Relaxed structures: Fd-3m ZrMo2(100) on P63mc MgTe(11-20)

2 cells of ZrMo2(100) on 1 of MgTe(11-20), with [010] along [0001]; the film is strained by +4.0% and −2.0% in the plane and −0.7% along its normal. The learned potential PET-MAD placed the film on the substrate, for up to three pairs of terminations. DFT then relaxed up to 6 Å on each side of the interface, with the rest of the substrate held and the rest of the film rigid, and the same atoms of each slab alone.

The interface (16 Mg, 28 Mo, 16 Te and 14 Zr atoms), relaxed in r2SCAN+rVV10:
74
Lattice="7.4361 0 0 0 7.8884 0 0 0 43.2" pbc="T T F"
Te 4.574 1.471 6.895
Te 0.86 6.427 6.899
Mg 7.114 0.871 7.616
Mg 3.399 7.025 7.618
Mg 3.771 2.609 9.281
Mg 0.056 5.284 9.279
Te 4.671 5.275 9.349
Te 0.951 2.617 9.352
Mg 0.02 1.315 11.628
Te 4.665 1.315 11.628
Te 0.947 6.574 11.628
Mg 3.738 6.574 11.628
Te 0.947 2.63 13.905
Mg 3.738 2.63 13.905
Mg 0.02 5.259 13.905
Te 4.665 5.259 13.905
Mg 0.02 1.315 16.183
Te 4.665 1.315 16.183
Te 0.947 6.574 16.183
Mg 3.738 6.574 16.183
Te 0.963 2.599 18.448
Te 4.746 5.283 18.403
Mg 3.755 2.676 18.465
Mg 0.117 5.27 18.549
Mg 3.716 6.879 20.396
Mg 0 1.109 20.621
Te 4.716 1.54 20.822
Te 1.041 6.444 20.96
Te 1.378 2.588 22.586
Te 5.014 5.93 22.688
Mg 3.898 1.153 23.635
Mg 0.186 5.119 23.665
Mo 0.959 0.342 24.414
Mo 6.748 1.978 24.498
Mo 2.98 6.084 24.618
Mo 4.694 4.051 24.693
Zr 5.714 7.03 25.406
Zr 1.953 3.085 25.45
Mo 2.855 0.1 26.259
Mo 4.747 2.055 26.326
Mo 6.616 4.055 26.337
Mo 0.996 6.024 26.33
Zr 0.109 1.108 27.253
Zr 3.817 5.059 27.262
Mo 4.75 0.127 28.189
Mo 2.896 2.076 28.196
Mo 1.03 4.045 28.216
Mo 6.608 6.051 28.204
Zr 1.97 7.026 29.147
Zr 5.677 3.078 29.158
Mo 6.606 0.118 30.075
Mo 1.032 2.089 30.074
Mo 2.888 4.062 30.075
Mo 4.75 6.034 30.074
Zr 3.82 1.104 31.016
Zr 0.102 5.049 31.016
Mo 1.033 0.124 31.959
Mo 6.608 2.079 31.96
Mo 4.752 4.068 31.959
Mo 2.89 6.023 31.96
Zr 1.964 3.077 32.884
Zr 5.682 7.022 32.884
Mo 2.909 0.113 33.801
Mo 4.744 2.104 33.82
Mo 6.627 4.057 33.801
Mo 1.025 6.049 33.82
Zr 0.115 1.113 34.728
Zr 3.833 5.058 34.728
Mo 4.782 0.017 35.596
Mo 2.895 2.207 35.594
Mo 1.064 3.961 35.596
Mo 6.613 6.152 35.594
Zr 5.723 3.124 36.36
Zr 2.005 7.068 36.36

The strained slab of Fd-3m ZrMo2(100) alone (28 Mo and 14 Zr atoms), relaxed in r2SCAN+rVV10:
42
Lattice="7.4361 0 0 0 7.8884 0 0 0 25.6" pbc="T T F"
Mo 1.001 0.438 6.882
Mo 6.822 1.962 6.886
Mo 4.823 4.117 7.063
Mo 3 6.173 7.063
Zr 2.034 3.171 7.716
Zr 5.788 7.118 7.717
Mo 2.971 0.22 8.644
Mo 4.851 2.182 8.644
Mo 6.73 4.166 8.673
Mo 1.092 6.124 8.671
Zr 0.193 1.2 9.635
Zr 3.91 5.145 9.585
Mo 4.839 0.219 10.528
Mo 2.984 2.183 10.527
Mo 1.131 4.141 10.544
Mo 6.692 6.149 10.544
Zr 5.77 3.168 11.503
Zr 2.053 7.123 11.502
Mo 6.699 0.215 12.418
Mo 1.125 2.187 12.416
Mo 2.981 4.159 12.418
Mo 4.843 6.131 12.416
Zr 3.913 1.202 13.359
Zr 0.195 5.146 13.359
Mo 1.127 0.221 14.301
Mo 6.701 2.176 14.303
Mo 4.845 4.165 14.301
Mo 2.983 6.12 14.303
Zr 2.057 3.175 15.226
Zr 5.776 7.119 15.226
Mo 3.002 0.21 16.144
Mo 6.72 4.154 16.144
Mo 4.837 2.202 16.163
Mo 1.119 6.146 16.163
Zr 0.208 1.21 17.071
Zr 3.926 5.155 17.071
Mo 4.875 0.114 17.939
Mo 2.988 2.304 17.937
Mo 1.157 4.058 17.939
Mo 6.706 6.249 17.937
Zr 5.817 3.221 18.703
Zr 2.098 7.165 18.703

The strained slab of Fd-3m ZrMo2(100) alone (28 Mo and 14 Zr atoms), relaxed in r2SCAN+rVV10:
42
Lattice="7.4361 0 0 0 7.8884 0 0 0 25.6" pbc="T T F"
Zr 6.537 0.187 6.928
Zr 3.024 4.3 6.946
Mo 1.879 1.25 7.666
Mo 0.216 3.189 7.672
Mo 5.779 5.069 7.793
Mo 3.78 7.316 7.772
Zr 4.764 2.227 8.598
Zr 1.055 6.17 8.604
Mo 0.105 1.222 9.51
Mo 1.991 3.229 9.509
Mo 3.859 5.183 9.47
Mo 5.666 7.152 9.454
Zr 2.889 0.268 10.42
Zr 6.641 4.181 10.421
Mo 5.709 1.233 11.372
Mo 3.821 3.207 11.375
Mo 1.986 5.185 11.37
Mo 0.102 7.156 11.368
Zr 1.044 2.222 12.295
Zr 4.762 6.166 12.295
Mo 3.834 1.236 13.234
Mo 5.69 3.209 13.236
Mo 0.116 5.181 13.234
Mo 1.972 7.153 13.236
Zr 6.624 0.252 14.175
Zr 2.906 4.196 14.175
Mo 1.969 1.231 15.13
Mo 0.124 3.213 15.128
Mo 5.687 5.176 15.13
Mo 3.842 7.158 15.128
Zr 4.764 2.224 16.017
Zr 1.046 6.168 16.017
Mo 0.107 1.247 17.003
Mo 1.982 3.201 17
Mo 3.825 5.191 17.003
Mo 5.7 7.145 17
Zr 2.908 0.257 17.865
Zr 6.626 4.201 17.865
Mo 5.656 1.408 18.668
Mo 3.895 3.03 18.666
Mo 1.938 5.352 18.668
Mo 0.177 6.974 18.666
